Relaxed surfaces of GeAs (R3m)

Miller indices refer to the conventional cell with roughly a = 3.8 Å, c = 33.7 Å. A slab's termination, or an adsorbate's site, needn't be the most stable one. Unless it was free, the lattice is the bulk crystal's, which may come from another functional.

A (0001) slab (3 As and 3 Ge atoms), relaxed in r2SCAN with the first 2 atoms held:
6
Lattice="3.8022 0 0 -1.9011 3.2928 0 0 0 22.1494" pbc="T T F"
Ge 1.901 1.098 10.513
As 0 2.195 11.632
As 0 0 6.952
Ge 1.901 1.098 8.061
Ge 0 0 14.095
As 1.901 1.098 15.193

A (0001) slab (3 As and 3 Ge atoms), relaxed in r2SCAN with the first 2 atoms held:
6
Lattice="3.8022 0 0 -1.9011 3.2928 0 0 0 22.5596" pbc="T T F"
As 0 2.195 10.927
Ge 0 0 12.033
Ge 0 0 7.035
As 1.901 1.098 8.129
Ge 0 0 14.481
As 1.901 1.098 15.588
